Relaxed structures from a DFT study of B on C's site at the 90° Shockley partial in C (Fd-3m)

They can include metastable forms and reference structures, such as a clean host or a free molecule. Learned potentials proposed many of the starting structures, and made any amorphous part.

The defect in the dipole's cell (BC575, charge -1), relaxed in r2SCAN:
576
Lattice="12.3639 -12.4029 0.0097 13.8274 12.4029 -0.0127 0 0 10.0687" pbc="T T T"
C 12.92 -10.568 0.016
C 14.333 -10.036 0.017
C 9.908 -8.523 0.012
C 14.275 -8.493 0.012
C 11.36 -7.992 0.012
C 15.699 -7.961 0.009
C 6.921 -6.463 0.012
C 11.338 -6.44 0.01
C 15.687 -6.435 0.007
C 8.394 -5.927 0.004
C 12.798 -5.925 0.009
C 12.819 -4.379 0.008
C 17.147 -4.41 0.007
C 14.286 -3.872 0.006
C 18.594 -3.925 0.018
C 5.401 -3.848 0.004
C 9.897 -3.842 0.006
C 18.632 -2.396 0.027
C 22.825 -2.421 -0.001
C 9.961 -2.288 0.008
C 14.357 -2.329 0.005
C 2.358 -1.814 0.015
C 11.48 -1.789 0.007
C 2.192 -0.247 0.032
C 11.632 -0.244 0.017
C 0.703 0.265 0.015
C 4.979 0.317 0.046
C 13.119 0.26 0.003
C 13.257 1.805 0.005
C 22.367 1.761 0.006
C 4.832 1.892 0.007
C 8.999 1.929 0.018
C 19.258 2.228 0.034
C 14.748 2.311 0.001
C 23.805 2.33 0.004
C 10.432 2.377 0.006
C 19.268 3.814 0.016
C 10.487 3.902 0.005
C 14.818 3.857 0.002
C 20.756 4.35 0.006
C 11.935 4.395 0.003
C 16.304 4.363 0.003
C 7.637 5.947 -0.002
C 11.956 5.927 0.002
C 16.32 5.922 0.002
C 9.08 6.436 0.011
C 13.404 6.438 0
C 17.791 6.442 0.003
C 9.076 7.946 0.024
C 13.382 7.981 -0.002
C 17.768 8.009 -0.002
C 10.503 8.462 -0.003
C 14.82 8.505 -0.002
C 14.754 10.052 -0.002
C 11.854 10.543 -0.011
C 20.074 -1.934 0.115
C 8.777 0.447 0.174
C 20.403 -0.455 0.409
C 7.273 0.458 0.843
C 21.895 -0.447 1.087
C 6.946 1.944 1.139
C 7.662 -3.814 1.234
C 7.674 -2.233 1.203
C 9.265 -1.74 1.249
C 18.1 -0.32 1.232
C 15.3 0.239 1.239
C 24.736 0.246 1.247
C 8.327 2.475 1.248
C 5.48 4.459 1.231
C 10.746 -10.587 1.269
C 12.172 -10.051 1.273
C 12.105 -8.505 1.27
C 16.423 -8.47 1.261
C 9.146 -8.027 1.27
C 13.542 -7.981 1.27
C 9.128 -6.45 1.266
C 13.524 -6.439 1.268
C 17.84 -6.439 1.254
C 19.283 -5.956 1.265
C 6.181 -5.939 1.269
C 10.602 -5.926 1.268
C 14.97 -5.925 1.266
C 19.291 -4.456 1.276
C 10.618 -4.365 1.267
C 14.993 -4.39 1.265
C 6.17 -4.347 1.26
C 20.722 -3.968 1.313
C 12.104 -3.86 1.267
C 16.445 -3.893 1.264
C 20.718 -2.472 1.35
C 16.506 -2.356 1.261
C 3.128 -2.321 1.275
C 12.173 -2.313 1.268
C 17.957 -1.881 1.269
C 22.116 -1.944 1.26
C 4.588 -1.761 1.283
C 13.664 -1.808 1.263
C 13.801 -0.264 1.255
C 4.434 -0.199 1.343
C 9.518 -0.19 1.312
C 2.889 0.293 1.304
C 10.976 0.283 1.283
C 19.903 1.697 1.334
C 11.104 1.832 1.269
C 15.452 1.78 1.253
C 2.71 1.855 1.269
C 21.534 2.219 1.27
C 12.569 2.329 1.265
C 16.981 2.275 1.254
C 4.098 2.403 1.259
C 17.034 3.834 1.259
C 21.492 3.818 1.262
C 12.638 3.871 1.263
C 8.347 3.96 1.258
C 18.53 4.338 1.273
C 9.786 4.426 1.263
C 14.105 4.377 1.26
C 9.8 5.937 1.267
C 14.124 5.926 1.254
C 18.537 5.924 1.263
C 11.238 6.439 1.264
C 15.588 6.44 1.258
C 11.225 7.966 1.262
C 15.565 7.994 1.258
C 12.65 8.492 1.259
C 17.02 8.527 1.258
C 12.588 10.034 1.251
C 14 10.567 1.254
C 13.85 12.138 1.254
C 19.553 0.157 1.469
C 7.371 -0.159 2.317
C 22.488 0.199 2.442
C 6.204 2.47 2.435
C 12.923 -10.568 2.531
C 14.334 -10.034 2.534
C 9.904 -8.528 2.527
C 14.275 -8.493 2.528
C 11.358 -7.995 2.527
C 15.699 -7.968 2.525
C 6.919 -6.465 2.528
C 11.338 -6.442 2.526
C 15.686 -6.442 2.523
C 8.391 -5.924 2.521
C 12.798 -5.926 2.526
C 17.123 -5.938 2.518
C 12.82 -4.38 2.525
C 17.138 -4.428 2.523
C 8.396 -4.339 2.512
C 18.577 -3.962 2.527
C 14.286 -3.873 2.523
C 5.432 -3.819 2.523
C 9.891 -3.836 2.526
C 18.596 -2.477 2.537
C 22.824 -2.405 2.526
C 9.945 -2.278 2.53
C 14.355 -2.331 2.52
C 5.389 -2.22 2.515
C 2.35 -1.816 2.529
C 11.473 -1.786 2.531
C 15.82 -1.834 2.516
C 7.021 -1.698 2.451
C 15.948 -0.285 2.502
C 24.033 -0.292 2.48
C 2.187 -0.246 2.538
C 11.625 -0.243 2.546
C 17.407 0.188 2.474
C 0.708 0.265 2.521
C 13.123 0.261 2.53
C 17.659 1.738 2.536
C 13.26 1.805 2.522
C 22.335 1.761 2.502
C 4.807 1.942 2.526
C 8.967 1.878 2.517
C 14.753 2.308 2.514
C 23.795 2.321 2.51
C 10.417 2.354 2.524
C 14.822 3.85 2.516
C 10.479 3.891 2.522
C 6.201 3.966 2.472
C 20.755 4.347 2.526
C 11.932 4.389 2.522
C 16.308 4.363 2.517
C 7.631 4.454 2.509
C 11.955 5.923 2.522
C 16.331 5.926 2.515
C 7.636 5.954 2.518
C 9.077 6.436 2.529
C 13.408 6.432 2.512
C 17.8 6.448 2.516
C 9.078 7.942 2.544
C 13.381 7.979 2.518
C 17.778 8.026 2.515
C 10.501 8.467 2.526
C 14.818 8.503 2.516
C 14.751 10.05 2.513
C 11.848 10.551 2.506
C 19.977 -1.946 2.647
C 8.824 0.318 2.553
C 19.25 2.231 2.582
C 19.263 3.813 2.551
C 5.028 0.445 2.697
C 19.65 -0.46 2.943
C 6.52 0.453 3.376
C 18.147 -0.449 3.612
C 21.944 -0.318 3.739
C 6.848 1.932 3.67
C 14.144 5.911 3.746
C 10.738 -10.589 3.782
C 12.168 -10.053 3.788
C 12.103 -8.506 3.787
C 16.422 -8.464 3.788
C 9.156 -8.01 3.787
C 13.541 -7.983 3.787
C 9.135 -6.443 3.782
C 13.523 -6.441 3.785
C 17.843 -6.438 3.774
C 6.178 -5.941 3.786
C 10.605 -5.922 3.784
C 14.968 -5.928 3.783
C 19.284 -5.949 3.787
C 6.169 -4.351 3.78
C 10.621 -4.365 3.783
C 14.989 -4.397 3.782
C 19.292 -4.446 3.796
C 20.726 -3.958 3.819
C 12.106 -3.86 3.783
C 16.437 -3.904 3.78
C 7.657 -3.815 3.77
C 16.492 -2.379 3.779
C 3.119 -2.33 3.781
C 12.177 -2.314 3.784
C 7.666 -2.23 3.752
C 17.925 -1.931 3.768
C 22.091 -1.894 3.779
C 4.556 -1.762 3.778
C 13.667 -1.807 3.78
C 9.226 -1.741 3.809
C 13.805 -0.262 3.782
C 4.286 -0.192 3.84
C 15.293 0.242 3.769
C 24.73 0.247 3.753
C 2.839 0.288 3.806
C 10.927 0.289 3.817
C 11.094 1.831 3.788
C 15.444 1.787 3.778
C 2.706 1.86 3.786
C 12.567 2.329 3.78
C 16.963 2.286 3.777
C 21.582 2.291 3.792
C 4.098 2.419 3.786
C 8.29 2.393 3.758
C 17.027 3.841 3.78
C 21.523 3.848 3.782
C 8.328 3.923 3.767
C 12.638 3.873 3.78
C 18.524 4.348 3.792
C 9.774 4.407 3.778
C 14.111 4.378 3.767
C 5.483 4.455 3.752
C 9.788 5.928 3.778
C 18.531 5.926 3.781
C 11.226 6.428 3.781
C 15.588 6.433 3.765
C 11.226 7.958 3.778
C 15.561 7.99 3.774
C 12.649 8.502 3.777
C 17.013 8.522 3.773
C 12.587 10.041 3.763
C 14.003 10.57 3.769
C 13.856 12.139 3.76
C 20.717 -2.452 3.852
C 9.371 -0.195 3.857
C 20.128 1.723 3.857
C 20.496 0.176 3.989
C 6.427 -0.178 4.831
C 12.92 -10.568 5.05
C 9.908 -8.523 5.047
C 14.275 -8.492 5.047
C 11.36 -7.992 5.046
C 15.699 -7.96 5.043
C 6.919 -6.463 5.046
C 11.338 -6.44 5.044
C 15.688 -6.435 5.042
C 8.393 -5.927 5.038
C 12.798 -5.924 5.044
C 17.129 -5.929 5.036
C 12.819 -4.379 5.043
C 17.147 -4.409 5.041
C 8.4 -4.349 5.028
C 14.286 -3.872 5.041
C 5.399 -3.849 5.038
C 9.897 -3.842 5.04
C 22.825 -2.421 5.033
C 5.341 -2.292 5.028
C 9.961 -2.288 5.042
C 14.357 -2.329 5.039
C 2.36 -1.808 5.05
C 11.48 -1.789 5.041
C 15.829 -1.834 5.032
C 6.795 -1.724 4.962
C 15.997 -0.291 5.002
C 24.083 -0.286 5.013
C 17.553 0.193 4.962
C 22.637 0.192 4.979
C 0.703 0.266 5.05
C 13.119 0.261 5.037
C 17.698 1.739 5.011
C 13.257 1.807 5.039
C 22.367 1.762 5.041
C 4.832 1.892 5.041
C 14.747 2.315 5.036
C 23.805 2.33 5.039
C 6.206 2.45 4.968
C 10.428 2.373 5.04
C 19.266 3.814 5.05
C 10.483 3.894 5.039
C 14.817 3.861 5.037
C 6.197 3.956 5.001
C 7.63 4.444 5.023
C 11.923 4.394 5.037
C 16.302 4.364 5.037
C 20.755 4.35 5.04
C 7.637 5.947 5.032
C 11.921 5.913 5.037
C 16.317 5.921 5.036
C 9.078 6.436 5.045
B 13.403 6.44 5.035
C 17.787 6.441 5.038
C 13.38 8.02 5.032
C 17.765 8.008 5.033
C 10.503 8.462 5.031
C 14.816 8.517 5.032
C 14.761 10.058 5.032
C 11.853 10.545 5.024
C 14.333 -10.036 5.051
C 18.594 -3.925 5.053
C 18.632 -2.396 5.061
C 20.075 -1.935 5.149
C 2.195 -0.244 5.067
C 11.632 -0.244 5.051
C 4.979 0.317 5.081
C 8.997 1.926 5.052
C 19.258 2.229 5.068
C 9.076 7.946 5.058
C 8.775 0.445 5.208
C 20.403 -0.455 5.443
C 7.272 0.457 5.878
C 21.895 -0.446 6.122
C 7.674 -2.233 6.238
C 6.945 1.943 6.173
C 10.746 -10.587 6.304
C 12.172 -10.051 6.307
C 12.105 -8.504 6.305
C 16.424 -8.469 6.296
C 9.146 -8.027 6.305
C 13.542 -7.981 6.304
C 9.128 -6.45 6.3
C 13.524 -6.439 6.302
C 17.841 -6.439 6.289
C 19.283 -5.956 6.3
C 6.179 -5.939 6.305
C 10.602 -5.926 6.302
C 14.97 -5.924 6.3
C 19.291 -4.456 6.311
C 10.618 -4.365 6.301
C 14.993 -4.39 6.299
C 6.169 -4.348 6.294
C 20.722 -3.968 6.347
C 12.104 -3.86 6.302
C 16.445 -3.893 6.298
C 7.661 -3.814 6.268
C 16.506 -2.356 6.295
C 3.128 -2.321 6.309
C 12.173 -2.313 6.302
C 17.957 -1.881 6.303
C 22.116 -1.943 6.294
C 4.588 -1.761 6.318
C 13.664 -1.807 6.297
C 9.265 -1.74 6.284
C 13.801 -0.263 6.29
C 18.1 -0.32 6.266
C 9.517 -0.19 6.346
C 15.299 0.241 6.274
C 24.736 0.247 6.282
C 2.889 0.294 6.338
C 10.976 0.283 6.317
C 11.103 1.831 6.303
C 15.451 1.783 6.288
C 2.71 1.856 6.303
C 21.534 2.219 6.304
C 12.569 2.331 6.3
C 16.98 2.276 6.289
C 4.099 2.404 6.294
C 8.326 2.474 6.283
C 17.032 3.835 6.294
C 21.492 3.818 6.296
C 12.638 3.874 6.296
C 8.346 3.959 6.293
C 18.529 4.338 6.308
C 9.783 4.425 6.297
C 14.111 4.379 6.305
C 5.48 4.459 6.265
C 9.794 5.937 6.307
C 14.145 5.912 6.324
C 18.534 5.923 6.299
C 11.228 6.435 6.293
C 15.589 6.435 6.304
C 11.226 7.965 6.293
C 15.563 7.993 6.291
C 12.649 8.503 6.287
C 17.017 8.526 6.293
C 12.585 10.039 6.291
C 14 10.569 6.289
C 13.851 12.139 6.289
C 20.719 -2.472 6.384
C 4.435 -0.199 6.378
C 19.903 1.697 6.369
C 19.553 0.157 6.503
C 7.371 -0.159 7.352
C 8.395 -4.339 7.546
C 5.389 -2.22 7.549
C 7.021 -1.698 7.485
C 15.948 -0.285 7.537
C 24.033 -0.292 7.517
C 17.407 0.188 7.508
C 22.488 0.199 7.477
C 22.335 1.761 7.537
C 23.795 2.321 7.545
C 6.204 2.47 7.47
C 6.201 3.966 7.507
C 7.631 4.454 7.544
C 13.381 7.979 7.547
C 17.778 8.026 7.549
C 14.818 8.503 7.548
C 14.751 10.05 7.547
C 11.848 10.551 7.542
C 12.923 -10.567 7.566
C 14.334 -10.034 7.569
C 9.904 -8.528 7.561
C 14.275 -8.493 7.563
C 11.358 -7.995 7.562
C 15.699 -7.968 7.559
C 6.919 -6.465 7.562
C 11.338 -6.442 7.56
C 15.686 -6.442 7.558
C 8.391 -5.924 7.555
C 12.798 -5.926 7.56
C 17.123 -5.938 7.552
C 12.82 -4.38 7.559
C 17.138 -4.428 7.557
C 18.577 -3.962 7.562
C 14.286 -3.873 7.557
C 5.432 -3.819 7.558
C 9.891 -3.836 7.56
C 18.596 -2.477 7.571
C 22.824 -2.405 7.56
C 9.945 -2.278 7.565
C 14.355 -2.331 7.555
C 2.35 -1.816 7.563
C 11.473 -1.786 7.566
C 15.82 -1.834 7.551
C 2.187 -0.246 7.572
C 11.625 -0.243 7.58
C 0.708 0.265 7.556
C 8.823 0.318 7.588
C 13.123 0.261 7.564
C 17.659 1.738 7.57
C 13.26 1.805 7.557
C 4.807 1.942 7.56
C 8.967 1.878 7.551
C 19.25 2.231 7.616
C 14.753 2.308 7.555
C 10.417 2.354 7.558
C 14.822 3.85 7.555
C 19.263 3.813 7.586
C 10.479 3.891 7.555
C 20.755 4.347 7.56
C 11.932 4.389 7.553
C 16.308 4.363 7.554
C 11.955 5.923 7.551
C 16.331 5.926 7.554
C 7.636 5.954 7.556
C 9.077 6.436 7.566
C 13.408 6.432 7.558
C 17.8 6.448 7.557
C 9.078 7.942 7.579
C 10.501 8.467 7.556
C 19.977 -1.946 7.681
C 5.028 0.445 7.732
C 19.65 -0.46 7.977
C 6.52 0.453 8.411
C 18.147 -0.449 8.646
C 6.849 1.933 8.705
C 10.738 -10.589 8.817
C 12.168 -10.053 8.822
C 12.103 -8.506 8.821
C 16.422 -8.464 8.823
C 9.157 -8.01 8.821
C 13.541 -7.983 8.821
C 9.136 -6.443 8.816
C 13.522 -6.441 8.819
C 17.842 -6.438 8.809
C 6.18 -5.941 8.821
C 10.605 -5.922 8.818
C 14.967 -5.928 8.817
C 19.283 -5.949 8.822
C 6.17 -4.351 8.814
C 10.621 -4.365 8.817
C 14.989 -4.397 8.817
C 19.292 -4.446 8.831
C 12.106 -3.86 8.817
C 16.436 -3.904 8.815
C 7.658 -3.815 8.804
C 16.492 -2.379 8.813
C 3.118 -2.33 8.815
C 12.177 -2.315 8.818
C 7.667 -2.23 8.786
C 17.925 -1.932 8.802
C 22.091 -1.894 8.813
C 4.556 -1.762 8.813
C 13.667 -1.808 8.815
C 9.226 -1.74 8.843
C 13.805 -0.263 8.817
C 21.944 -0.318 8.773
C 15.293 0.24 8.804
C 24.73 0.247 8.787
C 2.839 0.287 8.841
C 11.095 1.832 8.822
C 15.445 1.784 8.814
C 2.705 1.859 8.821
C 12.567 2.327 8.815
C 16.964 2.285 8.812
C 21.582 2.291 8.826
C 4.098 2.419 8.821
C 8.291 2.394 8.793
C 17.028 3.84 8.814
C 21.523 3.847 8.816
C 8.329 3.923 8.802
C 12.637 3.871 8.813
C 18.525 4.347 8.827
C 9.776 4.408 8.813
C 14.106 4.376 8.812
C 5.483 4.455 8.786
C 9.794 5.927 8.818
C 14.124 5.925 8.816
C 18.534 5.927 8.817
C 11.237 6.432 8.81
C 15.587 6.438 8.811
C 11.225 7.959 8.81
C 15.563 7.991 8.807
C 12.65 8.49 8.806
C 17.015 8.522 8.807
C 12.59 10.036 8.803
C 14.003 10.567 8.804
C 13.855 12.138 8.794
C 20.726 -3.958 8.853
C 20.717 -2.452 8.887
C 4.285 -0.192 8.875
C 9.372 -0.194 8.892
C 10.927 0.289 8.852
C 20.128 1.723 8.891
C 20.496 0.176 9.023
C 6.428 -0.178 9.865
C 6.796 -1.724 9.997
C 15.997 -0.293 10.036
C 24.084 -0.287 10.048
C 17.553 0.192 9.996
C 22.637 0.191 10.013
C 17.699 1.738 10.045
C 6.206 2.45 10.002
C 6.197 3.956 10.035
C 17.128 -5.929 10.07
C 8.401 -4.349 10.062
C 5.342 -2.292 10.062
C 15.829 -1.835 10.066
C 7.631 4.444 10.058
